Relaxed point defects in AlInN2 (Pna21)

Each is one defect in a periodic cell, named by the atoms that it adds and removes. Nearby atoms may have rearranged, and its site needn't be the most stable one. Unless it was free, the lattice is the bulk crystal's, which may come from another functional.

In in place of one N atom (Al16In17N31, charge +4), loosely relaxed in r2SCAN:
64
Lattice="-5.7142 -6.6454 5.3596 5.7142 -6.6454 5.3596 -5.7142 6.6454 5.3596" pbc="T T T"
N 0.575 -2.272 2.17
N -2.261 -0.947 2.19
Al -0.596 -1.088 2.943
N -3.195 -2.636 4.59
N -0.345 -0.688 4.706
N -3.538 -5.668 4.788
N -3.468 0.977 4.847
N 2.262 -5.685 4.876
N -0.614 -4.31 4.855
In -5.192 -2.519 5.345
In -5.184 4.105 5.339
Al 0.431 -5.808 5.377
Al -2.439 -4.165 5.356
Al 3.305 -4.193 5.353
In 0.54 -2.563 5.396
In -2.411 -0.81 5.398
Al -5.284 0.827 5.368
Al -2.491 2.48 5.386
In -5.287 -5.917 6.424
N -5.371 0.679 7.249
N -2.653 2.652 7.249
N 0.342 -5.94 7.252
N -2.541 -4.047 7.256
N 3.24 -4.018 7.251
N 0.627 -8.918 7.518
N -2.268 -7.609 7.541
N -5.113 -2.362 7.532
N 0.605 -2.371 7.543
N -7.928 -1.046 7.53
N -2.289 -0.995 7.546
In 2.322 -5.807 8.045
In -0.505 -4.155 8.034
Al -0.502 -0.965 8.006
Al -3.336 -9.096 8.071
Al 2.417 -9.12 8.083
Al -0.412 -7.436 8.055
Al -3.297 -2.511 8.054
Al -6.118 -0.832 8.055
In -3.391 0.805 8.071
In -6.172 2.484 8.053
In -3.151 -5.801 8.282
In -6.326 -3.952 8.256
N -3.199 -9.319 9.933
N -0.333 -7.343 9.932
N -8.905 -2.635 9.931
N -3.173 -2.645 9.928
N -6.063 -0.673 9.929
N -0.323 -0.664 9.954
N -0.568 -11.003 10.134
N -0.597 -4.305 10.208
N -3.437 -5.687 10.398
N -6.313 -4.285 10.379
In -2.289 -7.571 10.725
In -5.138 -2.424 10.715
In -8.053 -0.819 10.697
In -2.36 -0.826 10.717
Al -5.284 -5.813 10.847
Al -2.384 -4.111 10.765
N -2.454 -3.931 12.63
N -5.357 -5.914 12.84
In -3.11 -5.83 13.163
In -6.381 -3.888 13.167
Al -3.297 -9.145 13.418
Al -5.254 -5.714 14.712

In in place of one N atom (Al16In17N31, charge +6), loosely relaxed in r2SCAN:
64
Lattice="-5.7142 -6.6454 5.3596 5.7142 -6.6454 5.3596 -5.7142 6.6454 5.3596" pbc="T T T"
N 0.638 -2.371 2.118
N -2.211 -0.943 2.268
Al -0.331 -0.864 2.614
N -0.082 -0.701 4.472
N -3.232 -2.523 4.687
N -3.472 -5.628 4.857
N -0.621 -4.297 4.858
N -3.48 0.923 4.881
N 2.215 -5.672 4.955
In -2.006 -0.672 5.066
Al -5.284 -5.86 5.321
Al -5.348 0.973 5.289
In -5.183 4.157 5.323
Al 0.4 -5.802 5.41
Al 3.27 -4.168 5.381
Al -2.443 -4.139 5.404
In 0.599 -2.551 5.367
Al -2.485 2.5 5.363
In -4.272 -1.164 6.323
N -5.326 -5.96 7.201
N -5.329 0.546 7.225
N -2.601 2.644 7.218
N 0.326 -5.978 7.272
N -2.528 -3.984 7.286
N 3.204 -3.985 7.262
N 0.583 -2.376 7.521
N -2.366 -0.93 7.474
N 0.572 -9.04 7.637
N -2.263 -7.602 7.571
Al 2.463 -9.092 8.042
Al -0.467 -7.455 8.026
In 2.289 -5.821 8.016
In -0.459 -4.175 8.014
Al -0.387 -0.861 8.031
Al -3.278 -9.113 8.061
In -3.36 -5.811 8.067
In -6.382 -4.423 8.123
In -6.238 2.62 8.076
In -3.364 0.959 8.218
Al -2.782 -2.539 8.32
Al -6.483 -0.47 8.255
In 0.308 -9.425 9.913
N -3.137 -9.291 9.932
N -8.908 -2.632 9.925
N -0.378 -0.726 9.898
N -0.287 -7.349 10.001
N -6.097 -0.693 9.996
N -0.721 -11.155 10.054
N -3.209 -2.594 10.059
N -3.374 -5.635 10.222
N -0.634 -4.234 10.194
N -6.315 -4.34 10.254
In -2.355 -7.465 10.724
Al -5.15 -5.821 10.696
In -5.234 -2.505 10.726
Al -2.414 -4.15 10.799
In -8.138 -0.819 10.781
In -2.312 -0.764 10.807
N -5.362 -6.049 12.535
N -2.503 -3.991 12.676
N -2.336 -7.587 12.891
In -6.341 -4.322 13.134
Al -3.307 -9.117 13.428
In -3.446 -5.769 13.421

In in place of one N atom (Al16In17N31, charge -2), loosely relaxed in r2SCAN:
64
Lattice="-5.7142 -6.6454 5.3596 5.7142 -6.6454 5.3596 -5.7142 6.6454 5.3596" pbc="T T T"
N -2.243 -0.966 2.145
N 0.595 -2.339 2.196
Al -0.436 -0.871 2.705
N -3.092 -2.667 4.408
N -0.345 -0.688 4.578
N 2.23 -5.685 4.813
N -3.468 -5.595 4.923
N -0.562 -4.25 4.869
In -5.239 -2.574 4.926
N -3.477 0.918 4.889
Al 3.276 -4.179 5.324
Al -5.299 -5.772 5.364
Al 0.432 -5.769 5.38
Al -2.388 -4.112 5.393
In 0.545 -2.471 5.393
In -2.365 -0.899 5.391
Al -5.31 0.8 5.377
Al -2.487 2.45 5.414
In -5.193 4.125 5.388
N -5.4 -6.076 7.213
N 0.387 -6 7.218
N 3.069 -4.076 7.216
N -2.262 -4.046 7.274
N -5.491 0.828 7.258
N -2.659 2.606 7.269
N 0.57 -8.997 7.428
In -5.073 -2.367 7.422
N -2.328 -7.614 7.531
N -2.048 -0.906 7.547
N 0.649 -2.344 7.552
Al 2.427 -9.121 7.919
Al -0.485 -7.474 7.936
In -3.417 -5.721 8.005
In -3.463 0.7 8.013
Al -3.318 -9.128 8.077
In 2.316 -5.893 8.071
In -6.388 -4.372 8.133
In -0.332 -4.202 8.063
Al -0.287 -0.801 8.071
In -6.268 2.603 8.082
Al -2.831 -2.501 8.157
Al -6.405 -0.545 8.153
N -0.387 -7.251 9.783
N -8.911 -2.674 9.932
N -0.246 -0.698 9.94
N -0.692 -11.067 9.995
N -3.185 -9.261 9.953
N -3.013 -2.599 10.032
N -6.191 -0.563 10.021
N -3.447 -5.65 10.188
N -0.553 -4.31 10.208
N -6.377 -4.373 10.382
In -5.186 -2.485 10.422
In -2.292 -7.453 10.742
Al -5.256 -5.835 10.741
Al -2.37 -4.186 10.733
In -2.26 -0.738 10.713
In -8.155 -0.817 10.75
N -5.308 -5.956 12.597
N -2.506 -4.006 12.577
N -2.434 -7.495 12.935
In -6.32 -4.18 13.179
Al -3.256 -9.135 13.41
In -3.424 -5.695 13.47

In in place of one N atom (Al16In17N31, charge +3, atomic moments summing to 0.7 μB), loosely relaxed in r2SCAN:
64
Lattice="-5.7142 -6.6454 5.3596 5.7142 -6.6454 5.3596 -5.7142 6.6454 5.3596" pbc="T T T"
N 0.568 -2.298 2.182
N -2.252 -0.951 2.207
Al -0.58 -1.081 2.956
N -3.194 -2.635 4.594
N -0.349 -0.686 4.723
N -3.536 -5.648 4.765
N -3.467 0.981 4.837
N 2.26 -5.683 4.872
N -0.612 -4.307 4.868
Al 3.294 -4.174 5.341
In -5.19 4.112 5.346
Al 0.432 -5.809 5.383
Al -2.439 -4.162 5.368
In 0.536 -2.556 5.415
In -5.196 -2.53 5.361
In -2.416 -0.806 5.399
Al -5.28 0.829 5.368
Al -2.485 2.487 5.371
In -5.189 -6.006 6.507
N 3.171 -3.975 7.226
N -5.375 0.673 7.248
N -2.668 2.638 7.233
N 0.352 -5.939 7.257
N -2.533 -4.058 7.269
N 0.664 -8.923 7.485
N -2.183 -7.69 7.54
N -5.118 -2.354 7.548
N -7.939 -1.03 7.531
N -2.293 -0.999 7.547
N 0.587 -2.35 7.56
In 2.34 -5.79 8.032
In -0.507 -4.154 8.037
Al -0.508 -0.94 8.019
Al -3.332 -9.108 8.064
Al 2.429 -9.125 8.081
Al -0.37 -7.456 8.052
Al -3.301 -2.523 8.057
Al -6.128 -0.838 8.057
In -3.393 0.799 8.068
In -6.172 2.471 8.064
In -6.325 -4.046 8.158
In -3.14 -5.876 8.271
N -3.222 -9.303 9.928
N -0.319 -7.344 9.933
N -8.916 -2.623 9.934
N -3.164 -2.638 9.933
N -6.07 -0.662 9.929
N -0.613 -10.926 10.043
N -0.33 -0.65 9.968
N -0.593 -4.303 10.21
N -3.43 -5.687 10.412
N -6.319 -4.281 10.351
In -2.282 -7.571 10.727
In -5.152 -2.438 10.677
In -8.058 -0.811 10.714
In -2.358 -0.818 10.736
Al -5.288 -5.798 10.848
Al -2.383 -4.114 10.763
N -2.442 -3.932 12.63
N -5.374 -5.897 12.857
In -3.14 -5.82 13.166
In -6.395 -3.853 13.16
Al -3.309 -9.127 13.422
Al -5.287 -5.673 14.757

In in place of one N atom (Al16In17N31, charge +1, atomic moments summing to 0.7 μB), loosely relaxed in r2SCAN:
64
Lattice="-5.7142 -6.6454 5.3596 5.7142 -6.6454 5.3596 -5.7142 6.6454 5.3596" pbc="T T T"
N 0.572 -2.379 2.219
N -2.377 -1.036 2.265
Al -0.598 -1.06 2.813
N -3.224 -2.674 4.608
N -0.34 -0.673 4.633
N -3.448 -5.668 4.672
N -3.46 0.999 4.841
N 2.277 -5.694 4.886
N -0.598 -4.323 4.851
In 0.551 -2.556 5.326
In -2.413 -0.821 5.314
Al 0.443 -5.812 5.392
Al -2.427 -4.182 5.363
Al 3.322 -4.192 5.378
In -5.206 -2.547 5.397
Al -5.273 0.837 5.371
Al -2.494 2.504 5.411
In -5.193 4.157 5.371
In -5.587 -5.826 6.648
N -2.449 -3.978 7.246
N -5.378 0.696 7.25
N 0.364 -5.956 7.265
N 3.237 -3.972 7.266
N -2.657 2.636 7.274
N 0.635 -2.384 7.452
N -7.919 -1.031 7.507
N -2.293 -0.97 7.451
N 0.594 -8.955 7.552
N -2.246 -7.615 7.571
N -5.077 -2.251 7.552
Al -0.501 -0.994 7.899
In 2.37 -5.789 8.026
In -0.482 -4.154 8.037
Al -3.269 -2.48 8.036
Al 2.364 -9.176 8.113
Al -3.32 -9.102 8.075
Al -0.418 -7.448 8.073
Al -6.127 -0.804 8.061
In -3.391 0.785 8.074
In -6.2 2.468 8.056
In -3.362 -5.731 8.178
In -6.219 -3.931 8.334
N -0.373 -0.827 9.734
N -3.159 -9.316 9.933
N -0.304 -7.348 9.949
N -8.91 -2.619 9.934
N -3.158 -2.614 9.927
N -6.073 -0.664 9.946
N -0.556 -11.032 10.131
N -0.58 -4.298 10.213
N -3.421 -5.677 10.419
N -6.313 -4.238 10.516
In -2.289 -7.527 10.689
Al -2.38 -4.11 10.745
In -8.084 -0.786 10.745
Al -5.272 -5.804 10.832
In -5.108 -2.387 10.755
In -2.26 -0.812 10.78
N -2.465 -3.926 12.609
N -5.345 -5.944 12.851
In -3.133 -5.823 13.154
In -6.359 -3.979 13.157
Al -3.288 -9.124 13.405
Al -5.232 -5.851 14.837

In in place of one N atom (Al16In17N31, charge -1, atomic moments summing to 0.6 μB), loosely relaxed in r2SCAN:
64
Lattice="-5.7142 -6.6454 5.3596 5.7142 -6.6454 5.3596 -5.7142 6.6454 5.3596" pbc="T T T"
N 0.595 -2.335 2.186
N -2.246 -0.96 2.155
Al -0.434 -0.862 2.703
N -3.096 -2.664 4.418
N -0.341 -0.691 4.576
N 2.226 -5.684 4.818
N -3.457 -5.613 4.913
N -0.573 -4.264 4.873
N -3.479 0.922 4.884
Al 3.277 -4.181 5.322
Al -5.296 -5.78 5.357
Al 0.432 -5.775 5.382
Al -2.398 -4.114 5.382
In 0.541 -2.478 5.387
In -2.36 -0.887 5.376
Al -5.309 0.803 5.367
Al -2.487 2.45 5.41
In -5.19 4.121 5.379
N -5.394 -6.049 7.22
N 0.35 -5.984 7.222
N 3.069 -4.083 7.214
N -2.361 -3.99 7.276
N -5.471 0.809 7.257
N -2.648 2.616 7.264
In -5.06 -2.384 7.386
N 0.574 -8.997 7.45
N -2.326 -7.613 7.529
N 0.636 -2.35 7.548
N -2.044 -0.872 7.537
Al 2.437 -9.125 7.928
Al -0.49 -7.473 7.944
In -3.41 -5.747 8.01
In -3.442 0.732 8.019
Al -3.317 -9.129 8.074
In 2.292 -5.89 8.068
In -6.413 -4.37 8.145
In -0.386 -4.189 8.052
Al -0.282 -0.797 8.072
In -6.257 2.605 8.08
Al -2.81 -2.425 8.203
Al -6.385 -0.508 8.184
N -0.395 -7.255 9.793
N -8.908 -2.675 9.925
N -0.254 -0.705 9.943
N -0.691 -11.075 9.991
N -3.188 -9.265 9.95
N -3.029 -2.592 10.047
N -6.165 -0.598 10.022
In 0.467 -9.222 10.236
N -3.447 -5.645 10.185
N -0.561 -4.31 10.201
N -6.371 -4.375 10.388
In -5.181 -2.505 10.479
In -2.31 -7.452 10.719
Al -5.252 -5.843 10.741
Al -2.37 -4.185 10.737
In -8.149 -0.832 10.749
In -2.259 -0.726 10.732
N -5.278 -5.967 12.598
N -2.496 -4.015 12.583
N -2.374 -7.544 12.916
In -6.312 -4.199 13.177
Al -3.268 -9.152 13.405
In -3.395 -5.722 13.461
